Relaxed structures from a DFT study of interstitial O in a stack of amorphous HfO2 between W(110) electrodes with 6.2 more O per nm²

They can include metastable forms and reference structures, such as a clean host or a free molecule. Learned potentials proposed many of the starting structures, and made any amorphous part.

A periodic cell (Hf52O119W80), relaxed in r2SCAN:
251
Lattice="10.3903 0 0 -0.9665 10.9352 0 -1.0394 0.0606 28.8357" pbc="T T T"
W 0.141 2.033 0.037
W 7.91 2.57 0.028
W 5.187 3.376 0.001
W 7.707 5.375 0.004
W 7.163 10.825 0.023
W 2.552 4.056 0.057
W -0.089 4.807 0.33
W 0.881 8.526 2.142
W 5.963 9.873 2.147
W 3.281 10.582 2.134
W 1.592 0.319 2.182
W 9.345 0.992 2.233
W 6.667 1.674 2.221
W 4.016 2.363 2.167
W 6.46 4.398 2.22
W 3.794 5.093 2.221
W 8.836 6.504 2.233
W 6.205 7.141 2.165
W 3.555 7.852 2.165
W 8.612 9.192 2.168
W 1.376 3.018 2.251
W 9.091 3.708 2.287
W 1.144 5.813 2.268
W 5.451 0.672 4.411
W 5.221 3.402 4.446
W 4.996 6.146 4.433
W 7.408 8.186 4.435
W 4.733 8.883 4.401
W 2.075 9.557 4.437
W 7.154 10.919 4.447
W 2.795 1.338 4.453
W 0.147 2.026 4.497
W 7.884 2.713 4.481
W 2.57 4.088 4.458
W -0.099 4.761 4.484
W 7.639 5.446 4.463
W 2.334 6.836 4.451
W -0.334 7.503 4.452
W -0.582 10.234 4.45
W 6.669 1.687 6.649
W 3.556 7.844 6.642
W 5.953 9.862 6.627
W 9.342 0.983 6.747
W 3.995 2.378 6.654
W 1.354 3.047 6.742
W 6.436 4.399 6.705
W 3.812 5.09 6.679
W 1.095 5.79 6.672
W 6.198 7.143 6.686
W 0.851 8.543 6.671
W 8.6 9.184 6.682
W 3.266 10.564 6.675
W 1.591 0.309 6.765
W 9.106 3.734 6.782
W 8.859 6.456 6.755
W 2.304 6.863 8.609
W 5.494 0.668 8.7
W 2.627 4.167 8.842
W 7.11 10.87 8.835
W 7.883 2.658 8.932
W 7.722 5.369 8.942
W 7.372 8.091 8.944
W 4.741 8.807 8.904
W -0.568 10.067 8.906
W 3.023 1.451 9.014
W 0.306 2.059 9.019
W 5.317 3.331 8.96
W 5.114 6.083 8.978
W -0.281 7.36 8.969
W 2.093 9.642 8.974
W 0.149 4.673 9.216
O 3.282 5.876 10.219
O 5.777 7.626 10.188
O 5.375 10.379 10.186
O 3.535 3.09 10.313
O 8.261 6.857 10.332
O 7.944 9.644 10.259
O 0.617 0.554 10.365
O 8.286 1.292 10.481
O 8.123 4.016 10.454
O 3.338 8.757 10.518
O 5.605 4.603 10.652
O 3.088 0.163 10.791
O 0.266 3.226 10.765
O 0.235 6.221 10.809
Hf 1.79 7.588 11.409
Hf 6.675 2.907 11.629
O 0.008 8.608 11.772
Hf 3.844 10.448 11.829
Hf 3.971 4.888 11.936
Hf 6.953 10.618 11.899
Hf 0.48 10.585 12.008
O 6.201 1.002 12.096
Hf 9.082 7.181 12.195
O 9.83 0.193 12.55
O 5.391 9.278 12.543
Hf -0.099 2.424 12.567
O 2.581 6.302 12.719
O 2.305 9.238 12.743
O 1.723 1.496 12.921
O 8.239 2.553 12.885
O 7.868 8.805 12.858
O 5.226 3.474 13.048
O 2.725 3.843 13.143
O 5.14 6.049 13.232
O 7.784 6.405 13.643
O 0.018 6.514 13.573
O 4.191 0.392 13.724
Hf 6.13 7.819 13.737
O -0.116 4.045 13.788
O 0.253 9.884 14.139
O 7.721 0.134 14.232
Hf 3.231 2.141 14.21
Hf 1.603 5.233 14.199
Hf 8.697 10.183 14.547
O -0.405 1.456 14.586
Hf 2.19 9.783 14.737
Hf 5.411 4.746 14.821
Hf 8.05 2.168 14.909
O 7.301 4.078 14.915
Hf 9.082 5.507 14.957
O 4.507 8.667 14.963
O 7.127 8.827 15.274
O 1.916 3.244 15.502
O 3.441 5.481 15.482
O 4.574 2.991 15.626
O 2.344 0.757 15.659
O 5.8 6.601 15.848
O 2.137 7.986 15.802
Hf 5.547 10.242 15.841
O 0.573 5.578 15.934
O -1.108 7.57 15.966
O 6.669 1.356 16.182
Hf 0.579 1.854 16.355
O 9.227 2.989 16.383
O 3.499 10.434 16.411
O 8.816 10.859 16.484
Hf 3.89 7.329 16.615
O 8.204 5.527 16.864
Hf 7.441 7.486 16.941
Hf 2.813 4.24 17.213
Hf 0.612 7.367 17.16
O 0.634 9.508 17.351
Hf 5.457 2.388 17.488
O 6.207 9.254 17.458
Hf 2.96 0.064 17.635
O 4.89 4.437 17.702
O 2.541 6.234 17.702
O 0.858 3.386 17.794
O 3.454 2.093 17.982
Hf 9.232 4.209 18.065
O 7.304 3.229 18.183
O 1.066 0.958 18.287
Hf -1.123 10.193 18.443
O -0.046 5.824 18.466
O 8.694 8.2 18.505
O 4.075 8.406 18.543
O 5.8 0.597 18.622
O 6.529 6.772 18.737
O 8.444 0.075 19.046
O 1.24 7.815 19.143
O 2.51 4.286 19.296
Hf 6.149 4.829 19.347
Hf 5.756 9.759 19.423
O 2.297 10.668 19.553
Hf 7.724 1.897 19.741
Hf 1.444 2.579 19.723
O -0.786 2.675 19.701
O 5.617 2.782 19.792
O 8.144 5.118 19.758
Hf 1.311 5.812 19.961
Hf 2.745 8.561 20.099
Hf 8.128 7.132 20.188
O -0.623 9.895 20.349
Hf 4.669 1.091 20.405
O 6.686 8.568 20.828
O 3.08 2.225 20.945
O 4.204 9.873 20.857
O 6.858 0.607 20.981
O 2.843 6.651 21.017
O -0.364 6.783 21.006
O 0.817 4.106 21.139
O 5.826 5.23 21.225
O 0.826 1.443 21.579
O 7.759 2.932 21.622
O 1.796 9.197 21.842
Hf 0.103 10.261 22.075
Hf -0.614 3.005 22.172
O 7.75 6.887 22.404
O 4.85 1.112 22.475
O 4.124 8.099 22.806
Hf 6.899 1.354 22.945
Hf 2.434 2.289 22.938
Hf 6.975 4.885 22.869
Hf 6.123 8.143 22.91
Hf 3.473 10.04 22.886
O 9.124 4.787 23.027
Hf 3.326 6.174 23.006
Hf -0.555 6.739 23.001
O 2.642 0.233 23.238
O 8.928 1.301 23.201
O -0.907 8.894 23.177
O 5.712 10.144 23.334
O 3.027 4.203 23.434
O 1.416 6.718 23.491
O 5.42 6.148 23.576
O 6.289 3.194 23.693
O 0.607 2.642 23.834
O 3.642 10.162 24.912
O 0.803 0.12 24.977
O 3.02 2.074 24.976
O 6.229 8.181 24.988
O 6.787 1.173 25.112
Hf -0.75 1.416 25.11
O 7.256 5.296 25.135
O -0.845 7.017 25.058
O 3.35 6.365 25.195
O 1.098 8.972 25.173
O 7.834 10.447 25.235
Hf -0.975 9.157 25.291
Hf 1.835 10.97 25.384
O 8.707 3.158 25.474
Hf 2.817 4.034 25.627
O 0.961 4.96 25.553
Hf 5.789 10.135 25.643
O 4.832 4.333 25.729
Hf 1.439 7.016 25.712
Hf 6.526 3.146 25.758
Hf 5.48 6.333 25.808
Hf -1.184 5.081 26.184
O -0.039 1.033 27.346
O 0.078 6.651 27.278
O 4.787 7.652 27.345
O 2.842 0.191 27.382
O 2.489 3.006 27.442
O 7.306 4.121 27.382
O 2.141 8.262 27.443
O -0.619 9.134 27.372
O 4.612 10.428 27.418
O 5.281 2.317 27.462
O 7.027 9.669 27.465
O -0.267 3.803 27.645
W 1.745 1.332 28.729
W -1.228 7.509 28.741
W 6.502 8.026 28.723
W 3.761 8.825 28.71
W 1.109 9.537 28.733
W -1.614 10.347 28.725
W 4.478 0.644 28.754
W 4.143 6.076 28.808
W 1.485 6.748 28.816

A periodic cell (Hf52O119W80), relaxed in r2SCAN:
251
Lattice="10.3903 0 0 -0.9665 10.9352 0 -1.0394 0.0606 28.8357" pbc="T T T"
W 0.141 2.031 0.036
W 7.91 2.567 0.027
W 5.186 3.374 0
W 7.707 5.373 0.003
W 7.162 10.823 0.021
W 2.551 4.054 0.056
W -0.089 4.804 0.329
W 0.88 8.524 2.141
W 5.962 9.871 2.146
W 3.28 10.58 2.133
W 1.592 0.316 2.181
W 9.344 0.989 2.232
W 6.666 1.672 2.22
W 4.016 2.361 2.165
W 6.46 4.396 2.218
W 3.793 5.09 2.22
W 8.836 6.501 2.232
W 6.204 7.138 2.163
W 3.555 7.85 2.164
W 8.612 9.189 2.167
W 1.376 3.015 2.25
W 9.09 3.706 2.286
W 1.144 5.811 2.268
W 5.451 0.67 4.41
W 5.22 3.4 4.444
W 4.995 6.144 4.431
W 7.408 8.184 4.434
W 4.733 8.881 4.4
W 2.075 9.555 4.436
W -0.582 10.232 4.449
W 7.153 10.917 4.446
W 2.795 1.336 4.452
W 0.147 2.024 4.495
W 7.883 2.711 4.48
W 2.57 4.086 4.456
W -0.1 4.759 4.482
W 7.639 5.444 4.462
W 2.334 6.834 4.45
W -0.334 7.501 4.451
W 6.668 1.685 6.648
W 3.556 7.842 6.641
W 5.953 9.859 6.626
W 9.341 0.98 6.745
W 3.995 2.376 6.652
W 1.354 3.045 6.741
W 6.436 4.397 6.704
W 3.812 5.088 6.678
W 1.094 5.788 6.671
W 6.198 7.141 6.685
W 0.851 8.54 6.67
W 8.6 9.181 6.681
W 3.266 10.562 6.674
W 1.59 0.307 6.764
W 9.106 3.731 6.78
W 8.859 6.454 6.754
W 2.304 6.861 8.608
W 5.495 0.666 8.698
W 2.625 4.165 8.841
W 7.111 10.868 8.834
W 7.884 2.657 8.93
W 7.723 5.367 8.942
W 7.373 8.089 8.944
W 4.741 8.806 8.903
W -0.567 10.065 8.906
W 3.023 1.45 9.012
W 0.307 2.056 9.017
W 5.317 3.329 8.958
W 5.114 6.082 8.976
W -0.28 7.358 8.967
W 2.094 9.64 8.972
W 0.149 4.671 9.215
O 3.281 5.875 10.218
O 5.776 7.624 10.186
O 5.375 10.377 10.185
O 3.537 3.09 10.311
O 8.259 6.854 10.334
O 7.944 9.643 10.258
O 0.618 0.551 10.365
O 8.287 1.29 10.479
O 8.128 4.015 10.452
O 3.339 8.756 10.517
O 5.608 4.604 10.65
O 3.09 0.161 10.79
O 0.267 3.22 10.763
O 0.235 6.22 10.808
Hf 1.791 7.586 11.407
Hf 6.678 2.906 11.628
O 0.01 8.606 11.771
Hf 3.845 10.447 11.829
Hf 3.974 4.887 11.935
Hf 6.954 10.617 11.898
Hf 0.482 10.584 12.008
O 6.203 1.002 12.094
Hf 9.083 7.18 12.194
O 9.831 0.192 12.549
O 5.393 9.277 12.544
Hf -0.097 2.422 12.567
O 2.582 6.299 12.717
O 2.307 9.235 12.743
O 1.723 1.494 12.921
O 8.241 2.551 12.885
O 7.87 8.804 12.859
O 5.233 3.476 13.045
O 2.729 3.841 13.143
O 5.141 6.05 13.231
O 7.786 6.403 13.644
O 0.021 6.512 13.572
O 4.192 0.389 13.724
Hf 6.132 7.818 13.737
O -0.114 4.043 13.787
O 0.254 9.881 14.138
O 7.722 0.133 14.232
Hf 3.23 2.137 14.213
Hf 1.605 5.231 14.198
Hf 8.698 10.182 14.547
O -0.404 1.455 14.586
Hf 2.19 9.78 14.736
Hf 5.412 4.743 14.818
Hf 8.051 2.166 14.909
O 7.303 4.077 14.915
Hf 9.084 5.506 14.957
O 4.509 8.665 14.963
O 7.129 8.825 15.274
O 1.917 3.243 15.503
O 3.444 5.48 15.482
O 4.578 2.987 15.622
O 2.344 0.755 15.659
O 5.802 6.599 15.847
O 2.138 7.983 15.8
Hf 5.548 10.24 15.84
O 0.577 5.576 15.934
O -1.106 7.566 15.966
O 6.67 1.354 16.183
Hf 0.578 1.852 16.356
O 9.227 2.986 16.384
O 3.499 10.433 16.41
O 8.817 10.857 16.483
Hf 3.893 7.326 16.613
O 8.205 5.525 16.864
Hf 7.442 7.484 16.94
Hf 2.81 4.241 17.214
Hf 0.615 7.365 17.16
O 0.635 9.506 17.35
Hf 5.456 2.387 17.487
O 6.206 9.251 17.457
Hf 2.961 0.062 17.635
O 4.888 4.434 17.702
O 2.543 6.235 17.701
O 0.857 3.384 17.795
O 3.454 2.091 17.981
Hf 9.231 4.207 18.065
O 7.303 3.227 18.183
O 1.066 0.956 18.288
Hf -1.123 10.191 18.443
O -0.045 5.822 18.464
O 8.693 8.198 18.505
O 4.075 8.405 18.543
O 5.799 0.594 18.621
O 6.528 6.77 18.735
O 8.443 0.073 19.044
O 1.239 7.813 19.143
O 2.508 4.286 19.295
Hf 6.148 4.826 19.346
Hf 5.754 9.756 19.421
O 2.296 10.666 19.553
Hf 7.723 1.894 19.74
Hf 1.444 2.577 19.722
O -0.787 2.673 19.703
O 5.616 2.78 19.791
O 8.143 5.117 19.757
Hf 1.308 5.811 19.964
Hf 2.745 8.559 20.099
Hf 8.126 7.131 20.188
O -0.624 9.893 20.349
Hf 4.668 1.089 20.405
O 6.684 8.566 20.827
O 3.08 2.224 20.944
O 4.203 9.872 20.856
O 6.858 0.605 20.981
O 2.842 6.649 21.016
O -0.366 6.781 21.006
O 0.817 4.104 21.139
O 5.825 5.229 21.223
O 0.825 1.441 21.578
O 7.757 2.931 21.621
O 1.795 9.195 21.842
Hf 0.102 10.259 22.075
Hf -0.616 3.002 22.17
O 7.748 6.886 22.403
O 4.849 1.111 22.474
O 4.123 8.097 22.805
Hf 6.898 1.353 22.944
Hf 2.432 2.287 22.937
Hf 6.974 4.883 22.869
Hf 6.122 8.141 22.909
Hf 3.471 10.039 22.885
O 9.122 4.785 23.025
Hf 3.325 6.173 23.006
Hf -0.556 6.737 23.001
O 2.641 0.231 23.237
O 8.927 1.299 23.2
O -0.909 8.892 23.178
O 5.711 10.143 23.332
O 3.026 4.201 23.433
O 1.414 6.717 23.49
O 5.419 6.146 23.575
O 6.287 3.192 23.692
O 0.606 2.64 23.833
O 3.64 10.16 24.911
O 0.802 0.118 24.974
O 3.018 2.073 24.975
O 6.229 8.179 24.987
O 6.786 1.172 25.111
Hf -0.75 1.414 25.109
O 7.255 5.295 25.134
O -0.846 7.015 25.058
O 3.349 6.363 25.194
O 1.096 8.971 25.173
O 7.833 10.446 25.234
Hf -0.976 9.155 25.291
Hf 1.834 10.969 25.383
O 8.706 3.156 25.473
Hf 2.816 4.032 25.626
O 0.959 4.958 25.552
Hf 5.788 10.134 25.643
O 4.831 4.332 25.728
Hf 1.438 7.014 25.711
Hf 6.525 3.144 25.757
Hf 5.479 6.332 25.806
Hf -1.184 5.08 26.184
O -0.037 1.031 27.346
O 0.078 6.648 27.278
O 4.786 7.65 27.343
O 2.839 0.187 27.381
O 2.488 3.004 27.441
O 7.305 4.118 27.382
O 2.14 8.259 27.442
O -0.619 9.132 27.371
O 4.611 10.426 27.416
O 5.281 2.316 27.46
O 7.026 9.667 27.464
O -0.268 3.8 27.644
W 1.745 1.329 28.729
W -1.229 7.507 28.74
W 6.502 8.024 28.722
W 3.761 8.823 28.709
W 1.109 9.533 28.733
W -1.615 10.345 28.725
W 4.476 0.641 28.753
W 4.143 6.073 28.807
W 1.485 6.746 28.814
